Relaxed surfaces of LaFeO3 (R-3c)

Miller indices refer to the conventional cell with roughly a = 5.6 Å, c = 13.7 Å. A slab's termination, or an adsorbate's site, needn't be the most stable one. Unless it was free, the lattice is the bulk crystal's, which may come from another functional.

A (10-14) slab (12 Fe, 12 La and 36 O atoms), relaxed in r2SCAN+U with the first 20 atoms held:
60
Lattice="5.596 7.8656 0 -5.596 7.8656 0 0 0 23.5438" pbc="T T F"
O -1.204 3.436 9.331
O -4.392 7.369 9.331
O 1.204 7.369 9.331
O -1.204 11.302 9.331
La 0 1.724 10.52
O -2.407 5.657 10.52
La 0 5.657 10.52
O 3.189 5.657 10.52
Fe -2.798 7.623 10.52
Fe 2.798 7.623 10.52
O -3.189 9.589 10.52
La 0 9.589 10.52
O 2.407 9.589 10.52
Fe -2.798 11.556 10.52
Fe 2.798 11.556 10.52
La 0 13.522 10.52
O 1.204 3.944 11.708
O -1.204 7.877 11.708
O 4.392 7.877 11.708
O 1.204 11.81 11.708
O -1.868 3.639 6.756
O -3.727 7.57 6.756
O 1.869 7.572 6.756
O -1.871 11.504 6.757
O 0.264 1.769 7.725
Fe -0.223 3.694 7.726
O -0.263 5.702 7.725
Fe -5.372 7.626 7.726
Fe 0.223 7.626 7.726
O 0.262 9.635 7.724
Fe -0.224 11.559 7.725
O -0.265 13.568 7.724
La -2.737 5.721 7.754
La 2.858 5.722 7.753
La -2.859 9.654 7.753
La 2.737 9.655 7.753
O 1.571 3.937 8.863
O -1.57 7.869 8.863
O 4.026 7.869 8.862
O 1.57 11.802 8.862
O -1.571 3.444 12.176
O -4.026 7.378 12.177
O 1.571 7.377 12.177
O -1.57 11.309 12.177
O 0.263 1.679 13.316
Fe 0.224 3.687 13.314
La -2.738 5.592 13.286
O -0.264 5.611 13.315
La 2.859 5.592 13.285
Fe -0.224 7.62 13.314
Fe 5.373 7.62 13.314
La -2.859 9.525 13.285
O 0.264 9.544 13.315
La 2.738 9.525 13.286
Fe 0.223 11.552 13.314
O -0.264 13.477 13.315
O 1.87 3.742 14.282
O -1.869 7.676 14.283
O 3.727 7.675 14.283
O 1.87 11.608 14.283
